Relaxed structures: I41md NbP(101) on I41/amd HfSiO4(100)

4 cells of NbP(101) on 2 of HfSiO4(100), with [010] along [010]; the film is strained by +0.4% and −1.7% in the plane and +0.7% along its normal. The learned potential PET-MAD placed the film on the substrate, for up to three pairs of terminations. DFT then relaxed up to 6 Å on each side of the interface, with the rest of the substrate held and the rest of the film rigid, and the same atoms of each slab alone.

The interface (24 Hf, 32 Nb, 96 O, 32 P and 24 Si atoms), relaxed in r2SCAN+rVV10:
208
Lattice="0 6.557 0 -11.925 0 0 0 0 46.08" pbc="T T F"
O -6.214 0.001 6.959
O -0.252 0.001 6.959
O -7.203 3.277 6.959
O -1.241 3.277 6.959
O -8.563 1.182 8.012
O -2.6 1.182 8.012
O -10.816 2.094 8.011
O -4.853 2.094 8.011
Si -5.999 3.277 8.015
Si -0.037 3.277 8.015
O -10.817 4.462 8.01
O -4.854 4.462 8.01
O -8.564 5.371 8.01
O -2.601 5.371 8.01
Si -7.418 6.555 8.016
Si -1.455 6.555 8.016
Hf -8.875 3.277 8.193
Hf -2.912 3.277 8.193
Hf -10.506 6.556 8.193
Hf -4.543 6.556 8.193
O -6.978 3.279 9.365
O -1.015 3.279 9.365
O -6.438 6.555 9.364
O -0.475 6.555 9.364
O -9.338 3.279 10.212
O -3.375 3.279 10.212
O -10.043 6.555 10.213
O -4.08 6.555 10.213
Hf -5.984 0 11.416
Hf -0.022 0 11.416
O -7.882 1.214 11.427
O -1.919 1.214 11.427
O -11.498 2.063 11.428
O -5.535 2.063 11.428
Si -10.425 3.277 11.425
Hf -7.432 3.279 11.416
Si -4.463 3.277 11.425
Hf -1.469 3.279 11.416
O -11.497 4.492 11.429
O -5.534 4.492 11.429
O -7.881 5.342 11.427
O -1.919 5.342 11.427
Si -8.953 6.556 11.424
Si -2.991 6.556 11.424
O -10.021 0 12.639
O -4.058 0 12.639
O -9.358 3.279 12.639
O -3.395 3.279 12.639
O -6.376 0 13.491
O -0.414 0 13.491
O -7.039 3.279 13.491
O -1.077 3.279 13.491
Hf -10.434 0 14.704
Si -7.453 0 14.704
Hf -4.472 0 14.704
Si -1.491 0 14.704
O -8.53 1.213 14.704
O -2.567 1.213 14.704
O -10.848 2.065 14.704
O -4.886 2.065 14.704
Hf -8.944 3.279 14.704
Si -5.963 3.279 14.704
Hf -2.981 3.279 14.704
Si 0 3.279 14.704
O -10.848 4.492 14.704
O -4.886 4.492 14.704
O -8.53 5.344 14.704
O -2.567 5.344 14.704
O -6.376 0 15.918
O -0.414 0 15.918
O -7.039 3.279 15.918
O -1.077 3.279 15.918
O -10.021 0 16.77
O -4.058 0 16.77
O -9.358 3.279 16.77
O -3.395 3.279 16.77
Si -8.944 0 17.983
Hf -5.963 0 17.983
Si -2.981 0 17.983
Hf 0 0 17.983
O -7.867 1.213 17.983
O -1.904 1.213 17.983
O -11.511 2.065 17.983
O -5.549 2.065 17.983
Si -10.434 3.279 17.983
Hf -7.453 3.279 17.983
Si -4.472 3.279 17.983
Hf -1.491 3.279 17.983
O -11.511 4.492 17.983
O -5.549 4.492 17.983
O -7.867 5.344 17.983
O -1.904 5.344 17.983
O -10.021 0 19.196
O -4.058 0 19.196
O -9.358 3.279 19.196
O -3.395 3.279 19.196
O -6.376 0 20.048
O -0.414 0 20.048
O -7.039 3.279 20.048
O -1.077 3.279 20.048
O -2.565 1.215 21.243
Hf -2.977 3.279 21.245
O -2.565 5.342 21.244
Hf -10.434 0 21.274
Si -7.453 0.001 21.267
Hf -4.479 0.001 21.256
Si -1.497 0 21.251
O -8.535 1.21 21.271
O -10.845 2.069 21.281
O -4.899 2.068 21.264
Hf -8.952 3.279 21.28
Si -5.974 3.279 21.269
Si -0.003 3.278 21.27
O -10.846 4.487 21.281
O -4.899 4.49 21.264
O -8.535 5.348 21.271
O -6.384 0.002 22.483
O -7.087 3.28 22.463
O -1.07 3.277 22.481
O -0.423 6.556 22.465
O -4.046 0.003 23.287
O -3.355 3.276 23.291
O -9.318 3.281 23.435
O -10.038 6.555 23.381
O -5.571 2.074 24.319
O -5.568 4.486 24.313
Si -4.494 3.279 24.427
Hf -5.971 0.002 24.546
O -7.899 1.221 24.535
O -1.916 1.214 24.524
O -11.499 2.05 24.498
Hf -7.422 3.281 24.545
Hf -1.517 3.275 24.546
O -11.502 4.502 24.501
O -7.894 5.342 24.536
O -1.917 5.337 24.52
Si -2.988 6.554 24.513
Hf -0.014 6.554 24.525
Si -8.959 0.002 24.593
Si -10.442 3.276 24.609
O -3.529 3.275 25.724
O -4.116 6.551 25.665
O -9.979 6.555 25.88
O -9.534 3.278 25.976
P -6.37 1.638 27.149
P -0.617 3.265 27.119
P -6.371 4.879 27.145
P -0.57 6.543 27.161
Nb -10.609 1.605 27.556
Nb -10.608 4.926 27.555
Nb -4.459 3.262 27.673
Nb -4.547 6.541 27.717
Nb -7.733 3.262 28.435
Nb -7.705 6.539 28.471
Nb -1.827 1.627 28.551
Nb -1.827 4.902 28.551
P -10.081 3.265 29.378
P -10.061 6.543 29.383
P -4.136 1.629 29.508
P -4.136 4.896 29.507
P -7.355 1.632 30.311
P -7.354 4.892 30.311
P -1.381 3.264 30.374
P -1.379 6.542 30.369
Nb -11.45 1.625 30.798
Nb -5.526 3.262 30.847
Nb -11.45 4.903 30.798
Nb -5.53 6.541 30.849
Nb -8.758 3.263 31.612
Nb -8.755 6.541 31.604
Nb -2.784 1.624 31.654
Nb -2.784 4.902 31.654
P -5.08 1.624 32.712
P -11.043 3.264 32.712
P -5.08 4.903 32.712
P -11.043 6.542 32.712
P -8.303 1.623 33.515
P -2.34 3.262 33.515
P -8.303 4.901 33.515
P -2.34 6.541 33.515
Nb -0.506 1.625 34.041
Nb -6.469 3.264 34.041
Nb -0.506 4.904 34.041
Nb -6.469 6.543 34.041
Nb -3.719 1.623 34.855
Nb -9.682 3.262 34.855
Nb -3.719 4.901 34.855
Nb -9.682 6.54 34.855
P -6.035 1.625 35.9
P -0.073 3.264 35.9
P -6.035 4.903 35.9
P -0.073 6.543 35.9
P -9.241 1.623 36.778
P -3.279 3.262 36.778
P -9.241 4.901 36.778
P -3.279 6.54 36.778
Nb -1.407 1.626 37.286
Nb -7.369 3.265 37.286
Nb -1.407 4.904 37.286
Nb -7.369 6.543 37.286
Nb -4.75 1.622 37.938
Nb -10.713 3.261 37.938
Nb -4.75 4.9 37.938
Nb -10.713 6.539 37.938
P -6.821 1.625 39.155
P -0.858 3.264 39.155
P -6.821 4.903 39.155
P -0.858 6.542 39.155

The strained slab of I41md NbP(101) alone (32 Nb and 32 P atoms), relaxed in r2SCAN+rVV10:
64
Lattice="0 6.557 0 -11.925 0 0 0 0 25.6" pbc="T T F"
P -6.442 1.627 6.817
P -0.479 3.266 6.817
P -6.442 4.905 6.817
P -0.479 6.545 6.817
Nb -10.621 1.627 7.331
Nb -4.658 3.266 7.331
Nb -10.621 4.905 7.332
Nb -4.658 6.545 7.332
Nb -1.87 1.627 8.077
Nb -7.832 3.266 8.077
Nb -1.87 4.905 8.077
Nb -7.832 6.545 8.077
P -4.171 1.627 9.117
P -10.133 3.266 9.117
P -4.171 4.905 9.117
P -10.133 6.545 9.117
P -7.408 1.627 9.95
P -1.445 3.266 9.95
P -7.408 4.905 9.95
P -1.445 6.545 9.95
Nb -11.521 1.627 10.468
Nb -5.558 3.266 10.468
Nb -11.521 4.905 10.468
Nb -5.558 6.545 10.468
Nb -2.832 1.627 11.273
Nb -8.794 3.266 11.273
Nb -2.832 4.905 11.273
Nb -8.794 6.544 11.273
P -5.124 1.627 12.356
P -11.086 3.267 12.356
P -5.124 4.906 12.356
P -11.086 6.545 12.356
P -8.347 1.626 13.159
P -2.384 3.265 13.159
P -8.347 4.904 13.159
P -2.384 6.544 13.159
Nb -0.55 1.628 13.686
Nb -6.513 3.267 13.686
Nb -0.55 4.907 13.686
Nb -6.513 6.546 13.686
Nb -3.763 1.626 14.5
Nb -9.726 3.265 14.5
Nb -3.763 4.904 14.5
Nb -9.726 6.543 14.5
P -6.079 1.628 15.544
P -0.117 3.267 15.544
P -6.079 4.906 15.544
P -0.117 6.546 15.544
P -9.285 1.625 16.422
P -3.323 3.265 16.422
P -9.285 4.904 16.422
P -3.323 6.543 16.422
Nb -1.45 1.629 16.93
Nb -7.413 3.268 16.93
Nb -1.45 4.907 16.93
Nb -7.413 6.546 16.93
Nb -4.794 1.625 17.582
Nb -10.757 3.264 17.582
Nb -4.794 4.903 17.582
Nb -10.757 6.542 17.582
P -6.865 1.628 18.799
P -0.902 3.267 18.799
P -6.865 4.906 18.799
P -0.902 6.545 18.799

The interface (24 Hf, 32 Nb, 96 O, 32 P and 24 Si atoms), relaxed in r2SCAN+rVV10:
208
Lattice="0 6.557 0 -11.925 0 0 0 0 44.8" pbc="T T F"
O -6.214 0.001 6.558
O -0.252 0.001 6.558
O -7.203 3.277 6.558
O -1.241 3.277 6.558
O -8.563 1.182 7.611
O -2.6 1.182 7.611
O -10.816 2.094 7.609
O -4.853 2.094 7.609
Si -5.999 3.277 7.614
Si -0.037 3.277 7.614
O -10.817 4.462 7.608
O -4.854 4.462 7.608
O -8.564 5.371 7.609
O -2.601 5.371 7.609
Si -7.418 6.555 7.615
Si -1.455 6.555 7.615
Hf -8.875 3.277 7.791
Hf -2.912 3.277 7.791
Hf -10.506 6.556 7.791
Hf -4.543 6.556 7.791
O -6.978 3.279 8.963
O -1.015 3.279 8.963
O -6.438 6.555 8.963
O -0.475 6.555 8.963
O -9.338 3.279 9.81
O -3.375 3.279 9.81
O -10.043 6.555 9.811
O -4.08 6.555 9.811
Hf -5.984 0 11.014
Hf -0.022 0 11.014
O -7.882 1.214 11.026
O -1.919 1.214 11.026
O -11.498 2.063 11.027
O -5.535 2.063 11.027
Si -10.425 3.277 11.023
Hf -7.432 3.279 11.014
Si -4.463 3.277 11.023
Hf -1.469 3.279 11.014
O -11.497 4.492 11.027
O -5.534 4.492 11.027
O -7.881 5.342 11.026
O -1.919 5.342 11.026
Si -8.953 6.556 11.023
Si -2.991 6.556 11.023
O -10.021 0 12.238
O -4.058 0 12.238
O -9.358 3.279 12.238
O -3.395 3.279 12.238
O -6.376 0 13.09
O -0.414 0 13.09
O -7.039 3.279 13.09
O -1.077 3.279 13.09
Hf -10.434 0 14.303
Si -7.453 0 14.303
Hf -4.472 0 14.303
Si -1.491 0 14.303
O -8.53 1.213 14.303
O -2.567 1.213 14.303
O -10.848 2.065 14.303
O -4.886 2.065 14.303
Hf -8.944 3.279 14.303
Si -5.963 3.279 14.303
Hf -2.981 3.279 14.303
Si 0 3.279 14.303
O -10.848 4.492 14.303
O -4.886 4.492 14.303
O -8.53 5.344 14.303
O -2.567 5.344 14.303
O -6.376 0 15.516
O -0.414 0 15.516
O -7.039 3.279 15.516
O -1.077 3.279 15.516
O -10.021 0 16.369
O -4.058 0 16.369
O -9.358 3.279 16.368
O -3.395 3.279 16.368
Si -8.944 0 17.582
Hf -5.963 0 17.582
Si -2.981 0 17.582
Hf 0 0 17.582
O -7.867 1.213 17.582
O -1.904 1.213 17.582
O -11.511 2.065 17.582
O -5.549 2.065 17.582
Si -10.434 3.279 17.582
Hf -7.453 3.279 17.582
Si -4.472 3.279 17.582
Hf -1.491 3.279 17.582
O -11.511 4.492 17.582
O -5.549 4.492 17.582
O -7.867 5.344 17.582
O -1.904 5.344 17.582
O -10.021 0 18.795
O -4.058 0 18.795
O -9.358 3.279 18.795
O -3.395 3.279 18.795
O -6.376 0 19.647
O -0.414 0 19.647
O -7.039 3.279 19.647
O -1.077 3.279 19.647
O -10.853 2.054 20.849
Si -11.912 3.27 20.841
O -10.853 4.486 20.837
O -8.517 5.34 20.841
Hf -10.438 6.549 20.837
O -8.521 1.211 20.851
O -2.567 1.204 20.881
O -4.877 2.071 20.89
Hf -8.944 3.277 20.864
Si -5.97 3.278 20.866
Hf -2.987 3.27 20.875
O -4.872 4.478 20.89
O -2.57 5.336 20.885
Si -1.485 6.547 20.873
Si -7.449 6.556 20.86
Hf -4.464 6.553 20.89
O -7.069 3.284 22.051
O -1.059 3.265 22.064
O -0.439 6.534 22.099
O -6.335 6.554 22.051
O -10.035 6.498 22.839
O -9.369 3.29 22.916
O -4.052 0.002 23.047
O -3.319 3.222 23.062
O -7.886 1.195 23.913
O -5.58 2.051 24.005
O -5.526 4.491 23.963
O -7.865 5.35 23.997
Si -8.961 6.548 24.05
O -11.467 2.03 24.1
Hf -1.392 3.218 24.098
Hf -7.472 3.265 24.109
Si -4.523 3.252 24.142
Hf -6.031 6.543 24.135
Si -10.356 3.23 24.212
O -11.472 4.431 24.18
O -1.931 5.252 24.222
Hf -11.83 6.507 24.158
Si -2.965 6.497 24.249
O -1.911 1.175 24.259
O -10.021 0.004 25.244
O -9.189 3.189 25.336
O -4.09 6.455 25.511
O -3.736 3.193 25.592
P -6.683 1.28 26.571
P -6.678 4.715 26.598
P -0.77 3.08 26.719
P -0.698 6.367 26.746
P -3.976 3.076 27.294
P -4.001 6.363 27.282
P -9.967 4.707 27.639
P -9.971 1.38 27.674
Nb -8.096 3.02 27.786
Nb -2.144 1.429 27.972
Nb -2.145 4.724 27.961
Nb -8.107 6.295 27.953
Nb -5.376 1.416 28.643
Nb -5.372 4.689 28.648
Nb -11.323 3.054 28.772
Nb -11.326 6.32 28.835
P -7.643 1.419 29.797
P -1.718 3.064 29.846
P -7.645 4.65 29.797
P -1.724 6.338 29.855
P -4.937 3.054 30.586
P -4.943 6.33 30.587
P -10.878 1.414 30.696
P -10.871 4.678 30.699
Nb -3.109 1.416 31.154
Nb -9.03 3.043 31.163
Nb -3.108 4.695 31.157
Nb -9.022 6.323 31.155
Nb -6.316 1.411 31.97
Nb -0.353 3.05 31.97
Nb -6.316 4.689 31.97
Nb -0.353 6.328 31.97
P -8.612 1.409 33.046
P -2.65 3.048 33.046
P -8.612 4.687 33.046
P -2.65 6.327 33.046
P -11.897 1.409 33.86
P -5.934 3.048 33.86
P -11.897 4.687 33.86
P -5.934 6.327 33.86
Nb -4.075 1.41 34.334
Nb -10.038 3.049 34.334
Nb -4.075 4.688 34.334
Nb -10.038 6.328 34.334
Nb -7.278 1.409 35.24
Nb -1.316 3.048 35.24
Nb -7.278 4.687 35.24
Nb -1.316 6.327 35.24
P -9.627 1.41 36.152
P -3.664 3.049 36.152
P -9.627 4.688 36.152
P -3.664 6.328 36.152
P -0.866 1.408 37.247
P -6.828 3.047 37.247
P -0.866 4.687 37.247
P -6.828 6.326 37.247
Nb -4.904 1.41 37.523
Nb -10.867 3.049 37.523
Nb -4.904 4.688 37.523
Nb -10.867 6.328 37.523
Nb -8.449 1.41 38.208
Nb -2.487 3.049 38.208
Nb -8.449 4.688 38.208
Nb -2.487 6.328 38.208

The strained slab of I41md NbP(101) alone (32 Nb and 32 P atoms), relaxed in r2SCAN+rVV10:
64
Lattice="0 6.557 0 -11.925 0 0 0 0 25.6" pbc="T T F"
P -6.516 1.322 7.039
P -0.553 2.961 7.039
P -6.516 4.601 7.039
P -0.553 6.24 7.039
P -9.821 1.322 7.805
P -3.858 2.961 7.805
P -9.821 4.6 7.804
P -3.858 6.239 7.805
Nb -2 1.322 8.28
Nb -7.962 2.961 8.28
Nb -2 4.6 8.28
Nb -7.962 6.239 8.28
Nb -5.228 1.321 9.081
Nb -11.19 2.961 9.081
Nb -5.228 4.6 9.081
Nb -11.19 6.239 9.081
P -7.537 1.321 10.188
P -1.574 2.961 10.188
P -7.537 4.6 10.188
P -1.574 6.239 10.188
P -10.771 1.321 11.024
P -4.808 2.961 11.024
P -10.771 4.6 11.024
P -4.808 6.239 11.024
Nb -2.959 1.321 11.54
Nb -8.922 2.96 11.54
Nb -2.959 4.6 11.54
Nb -8.922 6.239 11.54
Nb -6.19 1.322 12.351
Nb -0.227 2.961 12.351
Nb -6.19 4.6 12.351
Nb -0.227 6.24 12.351
P -8.486 1.32 13.427
P -2.524 2.959 13.427
P -8.486 4.599 13.427
P -2.524 6.238 13.427
P -11.771 1.32 14.241
P -5.808 2.959 14.241
P -11.771 4.599 14.241
P -5.808 6.238 14.241
Nb -3.95 1.321 14.715
Nb -9.912 2.96 14.715
Nb -3.95 4.6 14.715
Nb -9.912 6.239 14.715
Nb -7.152 1.32 15.621
Nb -1.19 2.959 15.621
Nb -7.152 4.599 15.621
Nb -1.19 6.238 15.621
P -9.501 1.321 16.532
P -3.538 2.96 16.532
P -9.501 4.6 16.532
P -3.538 6.239 16.532
P -0.74 1.319 17.628
P -6.702 2.959 17.628
P -0.74 4.598 17.628
P -6.702 6.237 17.628
Nb -4.778 1.321 17.904
Nb -10.741 2.96 17.904
Nb -4.778 4.6 17.904
Nb -10.741 6.239 17.904
Nb -8.323 1.321 18.588
Nb -2.361 2.96 18.588
Nb -8.323 4.6 18.588
Nb -2.361 6.239 18.588
